Relaxed structures: Cmcm TiSi2(010) on P4/mmm FePd(100)

3 cells of TiSi2(010) on 4 of FePd(100), with [001] along [001]; the film is strained by +4.4% and +2.2% in the plane and −1.5% along its normal. The learned potential PET-MAD placed the film on the substrate, for up to three pairs of terminations. DFT then relaxed up to 6 Å on each side of the interface, with the rest of the substrate held and the rest of the film rigid, and the same atoms of each slab alone.

The interface (20 Fe, 20 Pd, 24 Si and 12 Ti atoms), relaxed in r2SCAN+rVV10:
76
Lattice="0 3.7214 0 -10.7996 0 0 0 0 38.4" pbc="T T F"
Pd -9.45 1.861 6.702
Pd -6.75 1.861 6.702
Pd -4.05 1.861 6.702
Pd -1.35 1.861 6.702
Fe -8.1 0 8.052
Fe -5.4 0 8.052
Fe -2.7 0 8.052
Fe 0 0 8.052
Pd -9.45 1.861 9.402
Pd -6.75 1.861 9.402
Pd -4.05 1.861 9.402
Pd -1.35 1.861 9.402
Fe -8.1 0 10.752
Fe -5.4 0 10.752
Fe -2.7 0 10.752
Fe 0 0 10.752
Pd -9.45 1.861 12.102
Pd -6.75 1.861 12.102
Pd -4.05 1.861 12.102
Pd -1.35 1.861 12.102
Fe -8.1 0 13.452
Fe -5.4 0 13.452
Fe -2.7 0 13.452
Fe 0 0 13.452
Pd -9.45 1.861 14.756
Pd -6.739 1.861 14.788
Pd -4.05 1.861 14.817
Pd -1.361 1.861 14.788
Fe -8.097 0 16.061
Fe -0.004 0 16.061
Fe -5.397 0 16.165
Fe -2.703 0 16.165
Pd -9.45 1.861 17.428
Pd -6.769 1.861 17.515
Pd -1.332 1.861 17.516
Pd -4.051 1.861 17.59
Fe -10.724 0 18.688
Fe -8.178 0 18.689
Fe -5.49 0 18.773
Fe -2.613 0 18.774
Ti -7.477 1.861 20.355
Ti -4.053 1.861 20.441
Ti -0.631 1.861 20.354
Si -9.453 0 20.727
Si -5.79 0 21.082
Si -2.317 0 21.082
Si -9.454 1.861 22.29
Si -5.831 1.861 22.571
Si -2.276 1.861 22.572
Ti -7.657 0 23.075
Ti -0.451 0 23.076
Ti -4.054 0 23.151
Si -7.657 1.861 25.037
Si -0.451 1.861 25.037
Si -9.454 0 25.053
Si -5.863 0 25.095
Si -2.245 0 25.095
Si -4.054 1.861 25.081
Ti -9.454 1.861 27.019
Ti -5.854 1.861 27.019
Ti -2.254 1.861 27.019
Si -7.653 0.001 27.608
Si -4.053 0.001 27.608
Si -0.453 0.001 27.608
Si -7.654 1.861 29.188
Si -4.054 1.861 29.188
Si -0.455 1.861 29.188
Ti -9.457 0 29.667
Ti -5.857 0 29.667
Ti -2.257 0 29.667
Si -9.457 1.868 31.648
Si -5.857 1.868 31.648
Si -2.257 1.868 31.648
Si -7.66 3.718 31.67
Si -4.06 3.718 31.67
Si -0.46 3.718 31.67

The strained slab of Cmcm TiSi2(010) alone (24 Si and 12 Ti atoms), relaxed in r2SCAN+rVV10:
36
Lattice="0 3.7214 0 -10.7996 0 0 0 0 25.6" pbc="T T F"
Ti -7.655 1.864 7.255
Ti -4.056 1.864 7.256
Ti -0.456 1.864 7.255
Si -9.455 0.003 7.415
Si -5.855 0.003 7.417
Si -2.256 0.003 7.416
Si -9.455 1.861 9.125
Si -5.855 1.861 9.126
Si -2.256 1.861 9.126
Ti -7.655 0 9.733
Ti -4.056 0 9.733
Ti -0.456 0 9.733
Si -9.456 0.002 11.736
Si -5.856 0.002 11.736
Si -2.256 0.002 11.736
Si -7.655 1.862 11.687
Si -4.055 1.862 11.687
Si -0.456 1.862 11.687
Ti -9.455 1.862 13.658
Ti -5.855 1.862 13.658
Ti -2.255 1.862 13.658
Si -7.654 0.002 14.248
Si -4.054 0.002 14.248
Si -0.454 0.002 14.248
Si -7.656 1.862 15.828
Si -4.056 1.862 15.828
Si -0.456 1.862 15.828
Ti -9.459 0.001 16.307
Ti -5.859 0.001 16.307
Ti -2.259 0.001 16.307
Si -9.458 1.869 18.288
Si -5.859 1.869 18.288
Si -2.259 1.869 18.288
Si -7.662 3.719 18.31
Si -4.062 3.719 18.31
Si -0.462 3.719 18.31

The interface (20 Fe, 20 Pd, 24 Si and 12 Ti atoms), relaxed in r2SCAN+rVV10:
76
Lattice="0 3.7214 0 -10.7996 0 0 0 0 40.32" pbc="T T F"
Pd -9.45 1.861 7.426
Pd -6.75 1.861 7.426
Pd -4.05 1.861 7.426
Pd -1.35 1.861 7.426
Fe -8.1 0 8.776
Fe -5.4 0 8.776
Fe -2.7 0 8.776
Fe 0 0 8.776
Pd -9.45 1.861 10.126
Pd -6.75 1.861 10.126
Pd -4.05 1.861 10.126
Pd -1.35 1.861 10.126
Fe -8.1 0 11.476
Fe -5.4 0 11.476
Fe -2.7 0 11.476
Fe 0 0 11.476
Pd -9.45 1.861 12.826
Pd -6.75 1.861 12.826
Pd -4.05 1.861 12.826
Pd -1.35 1.861 12.826
Fe -8.1 0 14.176
Fe -5.4 0 14.176
Fe -2.7 0 14.176
Fe 0 0 14.176
Pd -9.45 1.861 15.527
Pd -6.753 1.861 15.511
Pd -4.05 1.861 15.511
Pd -1.346 1.861 15.512
Fe -5.405 0 16.829
Fe -2.694 0 16.829
Fe -10.796 0 16.862
Fe -8.103 0 16.862
Pd -6.757 1.86 18.208
Pd -4.049 1.86 18.199
Pd -1.342 1.86 18.208
Pd -9.449 1.86 18.264
Fe -5.41 3.721 19.448
Fe -2.688 3.721 19.449
Fe -10.746 3.721 19.547
Fe -8.151 3.721 19.546
Si -7.2 1.859 20.702
Si -4.047 1.859 20.715
Si -0.894 1.859 20.701
Ti -9.446 3.717 21.805
Ti -5.806 3.718 21.936
Ti -2.286 3.718 21.937
Si -9.446 1.857 23.744
Si -5.841 1.857 23.84
Si -2.251 1.857 23.84
Si -7.656 3.718 23.811
Si -0.436 3.718 23.811
Si -4.046 3.718 23.875
Ti -7.657 1.857 25.8
Ti -4.046 1.857 25.845
Ti -0.434 1.857 25.8
Si -9.446 3.717 26.384
Si -5.846 3.717 26.384
Si -2.246 3.717 26.384
Si -9.446 1.857 27.915
Si -5.846 1.857 27.915
Si -2.246 1.857 27.915
Ti -7.646 3.718 28.475
Ti -4.046 3.718 28.475
Ti -0.446 3.718 28.475
Si -9.443 0 30.492
Si -5.843 0 30.492
Si -2.243 0 30.492
Si -7.645 1.861 30.45
Si -4.045 1.861 30.45
Si -0.445 1.861 30.45
Ti -9.446 1.854 32.423
Ti -5.846 1.854 32.423
Ti -2.246 1.854 32.423
Si -7.644 3.713 32.926
Si -4.045 3.713 32.926
Si -0.445 3.713 32.926

The strained slab of Cmcm TiSi2(010) alone (24 Si and 12 Ti atoms), relaxed in r2SCAN+rVV10:
36
Lattice="0 3.7214 0 -10.7996 0 0 0 0 25.6" pbc="T T F"
Si -7.644 1.855 7.099
Si -4.044 1.855 7.099
Si -0.444 1.855 7.099
Ti -9.444 3.716 7.496
Ti -5.844 3.716 7.496
Ti -2.244 3.716 7.496
Si -9.444 1.856 9.456
Si -5.844 1.856 9.456
Si -2.244 1.856 9.456
Si -7.644 3.716 9.462
Si -4.044 3.716 9.462
Si -0.444 3.716 9.462
Ti -7.644 1.855 11.436
Ti -4.044 1.855 11.436
Ti -0.444 1.855 11.436
Si -9.444 3.716 12.037
Si -5.844 3.716 12.037
Si -2.244 3.716 12.037
Si -9.444 1.855 13.568
Si -5.844 1.855 13.568
Si -2.244 1.855 13.568
Ti -7.644 3.716 14.127
Ti -4.044 3.716 14.127
Ti -0.444 3.716 14.127
Si -7.643 1.859 16.103
Si -4.043 1.859 16.103
Si -0.444 1.859 16.103
Si -9.441 3.72 16.144
Si -5.841 3.72 16.144
Si -2.241 3.72 16.144
Ti -9.444 1.853 18.075
Ti -5.844 1.853 18.075
Ti -2.244 1.853 18.075
Si -7.643 3.712 18.579
Si -4.043 3.712 18.579
Si -0.443 3.712 18.579

The interface (20 Fe, 20 Pd, 24 Si and 12 Ti atoms), relaxed in r2SCAN+rVV10:
76
Lattice="0 3.7214 0 -10.7996 0 0 0 0 38.4" pbc="T T F"
Pd -9.45 1.861 6.704
Pd -6.75 1.861 6.704
Pd -4.05 1.861 6.704
Pd -1.35 1.861 6.704
Fe -8.1 0 8.053
Fe -5.4 0 8.053
Fe -2.7 0 8.053
Fe 0 0 8.053
Pd -9.45 1.861 9.403
Pd -6.75 1.861 9.403
Pd -4.05 1.861 9.403
Pd -1.35 1.861 9.403
Fe -8.1 0 10.753
Fe -5.4 0 10.753
Fe -2.7 0 10.753
Fe 0 0 10.753
Pd -9.45 1.861 12.103
Pd -6.75 1.861 12.103
Pd -4.05 1.861 12.103
Pd -1.35 1.861 12.103
Fe -8.1 0 13.453
Fe -5.4 0 13.453
Fe -2.7 0 13.453
Fe 0 0 13.453
Pd -4.054 1.861 14.739
Pd -6.777 1.861 14.797
Pd -1.328 1.861 14.789
Pd -9.451 1.861 14.861
Fe -2.672 0 16.042
Fe -5.445 0 16.054
Fe -10.75 0 16.219
Fe -8.153 0 16.227
Pd -4.06 1.861 17.364
Pd -6.756 1.861 17.505
Pd -1.355 1.861 17.482
Pd -9.456 1.861 17.724
Fe -5.259 0 18.612
Fe -2.853 0 18.564
Fe -7.769 0 18.969
Fe -0.388 0 18.966
Si -4.125 1.861 20.055
Si -7.766 1.861 20.456
Si -0.418 1.861 20.453
Si -9.489 0 20.567
Si -6.08 0.001 20.688
Si -2.108 0.001 20.676
Ti -9.501 1.861 22.533
Ti -5.917 1.861 22.48
Ti -2.306 1.861 22.454
Si -4.11 0 23.001
Si -7.714 0 23.061
Si -0.501 0 23.055
Si -7.705 1.861 24.616
Si -4.106 1.861 24.575
Si -0.512 1.861 24.611
Ti -9.508 0 25.175
Ti -5.908 0 25.175
Ti -2.308 0 25.175
Si -9.508 1.861 27.131
Si -5.908 1.861 27.131
Si -2.309 1.861 27.131
Si -7.708 0 27.161
Si -4.108 0 27.161
Si -0.508 0 27.161
Ti -7.708 1.857 29.099
Ti -4.108 1.857 29.099
Ti -0.508 1.857 29.099
Si -9.509 3.721 29.688
Si -5.91 3.721 29.688
Si -2.31 3.721 29.688
Si -9.509 1.863 31.391
Si -5.909 1.863 31.391
Si -2.309 1.863 31.391
Ti -7.711 0.003 31.555
Ti -4.111 0.003 31.555
Ti -0.511 0.003 31.555

The strained slab of Cmcm TiSi2(010) alone (24 Si and 12 Ti atoms), relaxed in r2SCAN+rVV10:
36
Lattice="0 3.7214 0 -10.7996 0 0 0 0 25.6" pbc="T T F"
Si -8.07 1.851 7.2
Si -4.471 1.85 7.2
Si -0.87 1.85 7.2
Si -9.869 3.712 7.205
Si -6.271 3.712 7.206
Si -2.671 3.712 7.205
Ti -9.87 1.851 9.264
Ti -6.27 1.851 9.264
Ti -2.671 1.851 9.264
Si -8.07 3.711 9.727
Si -4.47 3.711 9.727
Si -0.87 3.711 9.727
Si -8.07 1.851 11.336
Si -4.47 1.851 11.335
Si -0.87 1.851 11.335
Ti -9.87 3.712 11.936
Ti -6.27 3.712 11.936
Ti -2.67 3.712 11.936
Si -9.871 1.851 13.893
Si -6.271 1.851 13.893
Si -2.671 1.851 13.893
Si -8.07 3.712 13.922
Si -4.471 3.712 13.922
Si -0.871 3.712 13.922
Ti -8.07 1.847 15.861
Ti -4.47 1.847 15.861
Ti -0.87 1.847 15.861
Si -9.872 3.711 16.449
Si -6.272 3.711 16.449
Si -2.672 3.711 16.449
Si -9.871 1.853 18.152
Si -6.272 1.853 18.152
Si -2.672 1.853 18.152
Ti -8.073 3.714 18.317
Ti -4.473 3.714 18.317
Ti -0.874 3.714 18.317
